Relaxed crystal structures

Ba(SCN)2 (C2/c), relaxed in r2SCAN+rVV10:
{"group": "C2/c", "cell": {"a": 10.224, "b": 6.831, "c": 8.353, "beta": 86.85}, "sites": [["Ba", "4e", 0, 0.1005, 0.25], ["C", "8f", 0.122, 0.3653, 0.6025], ["N", "8f", 0.0615, 0.2315, 0.5569], ["S", "8f", 0.2061, 0.4512, 0.1665]]}

Pr(CN2)F (Cmcm), relaxed in r2SCAN+rVV10:
{"group": "Cmcm", "cell": {"a": 3.798, "b": 8.676, "c": 7.71}, "sites": [["Pr", "4c", 0, 0.2766, 0.25], ["C", "4a", 0, 0, 0], ["N", "8f", 0, 0.1328, 0.5521], ["F", "4c", 0, 0.5803, 0.25]]}
